Relaxed structures: Fd-3m HfMo2(111) on Pm-3m MgAu(111)

3 cells of HfMo2(111) on 4 of MgAu(111), with [11-2] along [10-1]; the film is strained by −0.3% and −0.3% in the plane and +0.2% along its normal. The learned potential PET-MAD placed the film on the substrate, for up to three pairs of terminations. DFT then relaxed up to 6 Å on each side of the interface, with the rest of the substrate held and the rest of the film rigid, and the same atoms of each slab alone.

The interface (28 Au, 18 Hf, 28 Mg and 36 Mo atoms), relaxed in r2SCAN+rVV10:
110
Lattice="9.2018 0 0 -4.6009 7.969 0 0 0 38.4" pbc="T T F"
Mg -0.001 2.656 6.659
Mg 4.6 2.656 6.659
Mg -2.301 6.64 6.659
Mg 2.3 6.64 6.659
Au 2.303 1.327 7.521
Au 6.903 1.327 7.521
Au 0.002 5.312 7.521
Au 4.603 5.312 7.521
Mg -0.001 0 8.41
Mg 4.6 0 8.41
Mg -2.301 3.984 8.41
Mg 2.3 3.984 8.41
Au -0.002 2.655 9.451
Au 4.599 2.655 9.451
Au -2.302 6.639 9.451
Au 2.299 6.639 9.451
Mg 2.301 1.327 10.332
Mg 6.902 1.327 10.332
Mg 0.001 5.312 10.332
Mg 4.602 5.312 10.332
Au 2.299 3.983 11.264
Au 6.9 3.983 11.264
Au -0.001 7.968 11.264
Au 4.6 7.968 11.264
Mg 0 2.656 12.224
Mg 4.601 2.656 12.224
Mg -2.3 6.641 12.224
Mg 2.3 6.641 12.224
Au 2.3 1.328 13.163
Au 6.901 1.328 13.163
Au 0 5.313 13.163
Au 4.601 5.313 13.163
Mg -2.299 3.983 14.133
Mg 2.298 4.025 14.089
Mg 0.051 7.948 14.097
Mg 4.563 7.944 14.083
Au -0.027 2.651 15.011
Au 4.63 2.678 15.007
Au -2.265 6.61 15.002
Au 2.341 6.609 15.2
Mg 2.31 1.322 15.767
Mg 6.877 1.406 16.027
Mg -0.079 5.263 16.03
Mg 4.724 5.271 16.049
Au 2.141 3.976 16.831
Au 4.642 7.888 16.826
Au 4.642 0.109 16.859
Mg -0.189 2.407 17.764
Mg 4.393 2.919 17.768
Mg -2.011 6.657 17.767
Au 6.845 3.994 18.025
Mg 2.305 6.634 17.993
Au 2.244 1.347 18.359
Au 5.446 1.214 19.44
Au 0.806 4.118 19.465
Au 5.196 6.631 19.451
Mo 7.663 2.656 20.5
Mo 5.342 3.979 20.501
Mo -1.557 5.342 20.514
Mo 7.663 0.023 20.608
Mo 0.638 1.351 20.599
Mo 3.108 2.723 20.616
Mo 3.061 5.281 20.596
Mo 0.711 6.653 20.575
Mo -1.528 7.897 20.577
Hf 5.34 1.35 22.256
Hf 0.732 3.979 22.264
Hf 5.364 6.645 22.258
Mo 2.277 1.334 22.708
Mo 6.878 3.987 22.713
Mo 2.277 6.643 22.751
Hf 8.406 1.341 23.296
Hf 3.819 3.992 23.293
Hf -0.788 6.644 23.287
Mo 1.514 0.014 24.929
Mo 6.114 0.011 24.936
Mo 3.807 1.336 24.926
Mo 1.517 2.661 24.929
Mo 6.111 2.663 24.929
Mo -0.789 3.997 24.927
Mo 1.513 5.315 24.942
Mo 6.118 5.321 24.925
Mo 3.818 6.65 24.938
Hf 8.414 1.334 26.575
Hf 3.813 3.991 26.575
Hf -0.787 6.647 26.575
Mo 5.347 1.333 27.12
Mo 0.746 3.989 27.12
Mo 5.347 6.645 27.12
Hf 2.28 1.338 27.644
Hf 6.881 3.994 27.644
Hf 2.28 6.65 27.644
Mo 4.582 0.005 29.274
Mo 9.185 0.003 29.276
Mo 6.882 1.333 29.275
Mo -0.019 2.662 29.274
Mo 4.584 2.659 29.276
Mo 2.282 3.99 29.275
Mo -0.017 5.316 29.276
Mo 4.582 5.318 29.274
Mo -2.319 6.646 29.275
Hf 2.283 1.337 30.883
Hf 6.884 3.993 30.883
Hf 2.283 6.65 30.883
Mo 8.414 1.333 31.404
Mo 3.813 3.989 31.404
Mo -0.788 6.646 31.404
Hf 5.343 1.339 31.822
Hf 0.742 3.995 31.822
Hf 5.343 6.652 31.822

The strained slab of Fd-3m HfMo2(111) alone (18 Hf and 36 Mo atoms), relaxed in r2SCAN+rVV10:
54
Lattice="9.2018 0 0 -4.6009 7.969 0 0 0 25.6" pbc="T T F"
Mo 7.734 2.462 7.164
Mo 3.151 2.816 7.182
Mo 0.545 6.62 7.159
Mo 3.118 0.054 7.314
Mo 7.525 0.081 7.346
Mo 0.775 1.416 7.313
Mo 5.353 3.893 7.334
Mo -1.412 5.238 7.346
Mo 2.963 5.275 7.333
Hf 5.357 6.65 8.683
Hf 5.347 1.321 8.789
Hf 0.75 3.978 8.79
Mo 2.286 1.329 9.367
Mo 6.889 3.975 9.368
Mo 2.276 6.639 9.371
Hf 8.425 1.327 9.903
Hf 3.824 3.996 9.893
Hf -0.786 6.643 9.904
Mo 6.116 0.002 11.539
Mo 3.824 1.34 11.536
Mo 6.123 2.649 11.533
Mo 1.525 2.668 11.536
Mo -0.78 3.983 11.538
Mo 1.509 5.313 11.533
Mo 6.119 5.327 11.538
Mo 3.832 6.648 11.539
Mo -3.083 7.968 11.536
Hf 8.42 1.329 13.185
Hf 3.819 3.985 13.185
Hf -0.782 6.642 13.185
Mo 5.353 1.327 13.73
Mo 0.752 3.984 13.73
Mo 5.353 6.64 13.73
Hf 2.286 1.332 14.254
Hf 6.887 3.989 14.254
Hf 2.286 6.645 14.254
Mo 4.588 0 15.884
Mo 6.888 1.328 15.885
Mo -0.013 2.656 15.884
Mo 4.59 2.654 15.886
Mo 2.287 3.985 15.885
Mo -0.011 5.31 15.886
Mo 4.588 5.313 15.884
Mo -2.314 6.641 15.885
Mo 4.59 7.966 15.886
Hf 2.289 1.332 17.493
Hf 6.89 3.988 17.493
Hf 2.289 6.644 17.493
Mo 8.419 1.328 18.014
Mo 3.819 3.984 18.014
Mo -0.782 6.64 18.014
Hf 5.348 1.334 18.433
Hf 0.747 3.99 18.433
Hf 5.348 6.646 18.433

The interface (28 Au, 18 Hf, 28 Mg and 36 Mo atoms), relaxed in r2SCAN+rVV10:
110
Lattice="9.2018 0 0 -4.6009 7.969 0 0 0 38.4" pbc="T T F"
Au 2.302 1.326 6.676
Au 6.903 1.326 6.676
Au 0.001 5.311 6.676
Au 4.602 5.311 6.676
Mg 0.001 -0.001 7.293
Mg 4.602 -0.001 7.293
Mg -2.299 3.984 7.293
Mg 2.302 3.984 7.293
Au 0.001 2.657 8.149
Au 4.601 2.657 8.149
Au -2.3 6.641 8.149
Au 2.301 6.641 8.149
Mg 2.301 1.328 9.281
Mg 6.902 1.328 9.281
Mg 0 5.313 9.281
Mg 4.601 5.313 9.281
Au 0 -0.001 10.157
Au 4.601 -0.001 10.157
Au -2.3 3.984 10.157
Au 2.301 3.984 10.157
Mg 0.001 2.656 11.055
Mg 4.602 2.656 11.055
Mg -2.3 6.641 11.055
Mg 2.301 6.641 11.055
Au 2.3 1.328 12.029
Au 6.901 1.328 12.029
Au 0 5.313 12.029
Au 4.601 5.313 12.029
Mg 0 0 12.968
Mg 4.601 0 12.968
Mg -2.3 3.985 12.968
Mg 2.3 3.985 12.968
Au 4.622 2.657 13.789
Au 2.285 6.625 13.783
Au -2.322 6.668 13.781
Au -0.009 2.674 13.915
Mg 4.585 5.326 14.845
Mg 2.247 1.416 14.945
Mg 6.953 1.357 14.942
Mg -0.05 5.272 14.962
Au 4.577 0.03 15.556
Au 6.916 3.929 15.915
Au 0.036 0.162 15.951
Au 2.166 4.006 15.953
Mg 4.61 2.738 16.45
Mg 2.361 6.606 16.434
Mg -2.395 6.658 16.431
Mg -0.029 2.68 17.395
Au 4.594 5.31 17.916
Mg -0.014 7.939 18.105
Au 7.592 0.405 18.228
Au 2.707 2.353 18.173
Au -1.208 5.172 18.21
Mg 1.553 5.154 18.934
Mg 1.352 0.056 18.957
Mg 6.244 2.774 18.97
Mo 3.819 6.586 20.429
Mo 6.085 0.007 20.535
Mo 3.833 1.314 20.526
Mo 3.847 3.984 20.48
Mo 6.047 5.373 20.451
Mo 1.458 2.65 20.577
Mo -0.698 3.933 20.597
Mo -0.746 6.655 20.58
Mo -0.769 1.41 20.657
Hf 6.11 2.681 22.126
Hf 1.544 5.31 22.123
Hf -3.089 7.952 22.125
Mo 3.06 2.645 22.716
Mo -1.558 5.312 22.701
Mo 3.047 7.961 22.708
Hf 4.583 5.313 23.197
Hf -0.011 7.967 23.249
Hf -0.009 2.656 23.287
Mo 2.289 1.315 24.881
Mo 6.888 1.33 24.884
Mo 4.598 2.659 24.874
Mo 2.294 3.99 24.874
Mo 6.884 3.987 24.874
Mo -0.012 5.316 24.881
Mo -2.319 6.641 24.872
Mo 2.283 6.633 24.873
Mo 4.587 7.963 24.877
Hf -0.015 2.652 26.521
Hf 4.586 5.309 26.521
Hf -0.015 7.965 26.521
Mo 6.119 2.651 27.065
Mo 1.518 5.307 27.065
Mo -3.082 7.963 27.065
Hf 3.052 2.655 27.589
Hf -1.549 5.312 27.589
Hf 3.052 7.968 27.589
Mo 0.755 1.321 29.221
Mo 5.354 1.323 29.22
Mo 7.655 2.651 29.221
Mo 0.753 3.979 29.22
Mo 5.356 3.977 29.221
Mo 3.054 5.308 29.221
Mo 0.755 6.633 29.221
Mo 5.354 6.636 29.22
Mo -1.547 7.964 29.221
Hf 3.055 2.655 30.828
Hf -1.546 5.311 30.828
Hf 3.055 7.967 30.828
Mo -0.016 2.651 31.349
Mo 4.585 5.307 31.349
Mo -0.016 7.963 31.349
Hf 1.514 0.001 31.768
Hf 6.115 2.657 31.768
Hf 1.514 5.313 31.768

The interface (28 Au, 18 Hf, 28 Mg and 36 Mo atoms), relaxed in r2SCAN+rVV10:
110
Lattice="9.2018 0 0 -4.6009 7.969 0 0 0 38.4" pbc="T T F"
Mg -0.001 2.656 6.769
Mg 4.6 2.656 6.769
Mg -2.301 6.64 6.769
Mg 2.3 6.64 6.769
Au 2.303 1.327 7.632
Au 6.903 1.327 7.632
Au 0.002 5.312 7.632
Au 4.603 5.312 7.632
Mg -0.001 0 8.52
Mg 4.6 0 8.52
Mg -2.301 3.984 8.52
Mg 2.3 3.984 8.52
Au -0.002 2.655 9.561
Au 4.599 2.655 9.561
Au -2.302 6.639 9.561
Au 2.299 6.639 9.561
Mg 2.301 1.327 10.442
Mg 6.902 1.327 10.442
Mg 0.001 5.312 10.442
Mg 4.602 5.312 10.442
Au 2.299 3.983 11.374
Au 6.9 3.983 11.374
Au -0.001 7.968 11.374
Au 4.6 7.968 11.374
Mg 0 2.656 12.334
Mg 4.601 2.656 12.334
Mg -2.3 6.641 12.334
Mg 2.3 6.641 12.334
Au 2.3 1.328 13.274
Au 6.901 1.328 13.274
Au 0 5.313 13.274
Au 4.601 5.313 13.274
Mg 4.628 0.019 13.998
Mg 2.313 3.973 14.282
Mg 6.866 3.965 14.256
Mg 4.574 7.964 14.254
Au -2.279 6.652 15.016
Au -0.092 2.64 15.189
Au 2.302 6.649 15.199
Au 4.656 2.616 15.282
Mg 2.196 1.413 16.092
Mg 0.041 5.237 16.088
Mg 4.551 5.3 16.108
Mg 7.082 1.21 16.426
Au 4.562 0.004 16.529
Au 6.86 3.959 17.113
Au 2.319 3.953 17.342
Mg -2.342 6.759 17.629
Mg 2.275 6.547 18.146
Mg 4.643 2.642 18.222
Mg -0.077 2.759 18.189
Au 8.943 0.159 18.7
Au 2.189 1.387 18.879
Au 4.904 5.234 18.921
Au -0.171 5.36 18.874
Au 4.793 0.065 19.158
Hf 6.912 1.35 20.448
Hf 2.261 4.058 20.378
Hf -2.346 6.763 20.597
Mo -0.913 3.924 20.923
Mo 3.747 6.674 20.913
Mo 3.802 1.562 21.042
Hf 0.7 1.424 21.514
Hf 5.321 4.044 21.534
Hf 0.754 6.679 21.57
Mo 3.024 0.085 23.138
Mo 7.616 0.078 23.115
Mo 5.341 1.404 23.143
Mo 7.623 2.731 23.094
Mo 3.008 2.757 23.119
Mo 0.714 4.064 23.094
Mo -1.58 5.39 23.114
Mo 3.013 5.387 23.097
Mo -3.889 6.734 23.112
Hf 0.718 1.42 24.737
Hf 5.325 4.077 24.743
Hf 0.725 6.719 24.75
Mo 6.863 1.424 25.291
Mo 2.26 4.081 25.285
Mo -2.348 6.732 25.294
Hf 3.79 1.418 25.851
Hf -0.81 4.075 25.851
Hf 3.79 6.731 25.851
Mo 1.493 0.084 27.473
Mo 6.092 0.088 27.471
Mo -0.811 1.414 27.472
Mo 1.491 2.744 27.471
Mo 6.094 2.74 27.473
Mo 3.79 4.071 27.472
Mo -3.11 5.4 27.471
Mo 1.493 5.396 27.473
Mo -0.811 6.727 27.472
Hf 3.791 1.416 29.076
Hf -0.81 4.073 29.076
Hf 3.791 6.729 29.076
Mo 0.728 1.416 29.612
Mo 5.328 4.072 29.612
Mo 0.728 6.728 29.612
Hf 6.858 1.417 30.195
Hf 2.257 4.073 30.195
Hf -2.344 6.729 30.195
Mo 9.135 0.039 31.667
Mo 4.527 0.124 31.675
Mo 2.313 1.413 31.685
Mo 4.535 2.695 31.667
Mo -0.074 2.78 31.675
Mo -2.288 4.069 31.685
Mo -0.066 5.352 31.667
Mo 4.527 5.437 31.675
Mo 2.313 6.726 31.685

The strained slab of Fd-3m HfMo2(111) alone (18 Hf and 36 Mo atoms), relaxed in r2SCAN+rVV10:
54
Lattice="9.2018 0 0 -4.6009 7.969 0 0 0 25.6" pbc="T T F"
Hf 6.875 1.383 7.216
Hf 2.274 4.039 7.216
Hf -2.327 6.695 7.216
Mo 3.821 1.405 7.665
Mo -0.78 4.061 7.665
Mo 3.821 6.718 7.665
Hf 0.747 1.394 8.225
Hf 5.347 4.05 8.225
Hf 0.747 6.707 8.225
Mo 3.042 0.058 9.789
Mo 7.646 0.067 9.791
Mo 5.349 1.394 9.791
Mo -1.559 2.715 9.789
Mo 3.045 2.723 9.791
Mo 0.748 4.05 9.791
Mo -1.555 5.38 9.791
Mo 3.042 5.371 9.789
Mo -3.853 6.706 9.791
Hf 0.743 1.389 11.413
Hf 5.344 4.045 11.413
Hf 0.743 6.702 11.413
Mo 6.876 1.386 11.951
Mo 2.275 4.043 11.951
Mo -2.325 6.699 11.951
Hf 3.81 1.39 12.512
Hf -0.791 4.046 12.512
Hf 3.81 6.703 12.512
Mo 1.512 0.055 14.134
Mo 6.111 0.059 14.132
Mo -0.791 1.386 14.133
Mo 1.51 2.716 14.132
Mo 6.113 2.712 14.134
Mo 3.81 4.042 14.133
Mo -3.091 5.372 14.132
Mo 1.513 5.368 14.134
Mo -0.791 6.698 14.133
Hf 3.81 1.388 15.737
Hf -0.791 4.044 15.737
Hf 3.81 6.701 15.737
Mo 0.747 1.387 16.273
Mo 5.348 4.043 16.273
Mo 0.747 6.7 16.273
Hf 6.878 1.388 16.856
Hf 2.277 4.045 16.856
Hf -2.324 6.701 16.856
Mo 9.155 0.011 18.328
Mo 4.546 0.096 18.336
Mo 2.333 1.385 18.346
Mo 4.554 2.667 18.328
Mo -0.055 2.752 18.336
Mo -2.268 4.041 18.346
Mo -0.047 5.323 18.328
Mo 4.546 5.408 18.336
Mo 2.333 6.697 18.346
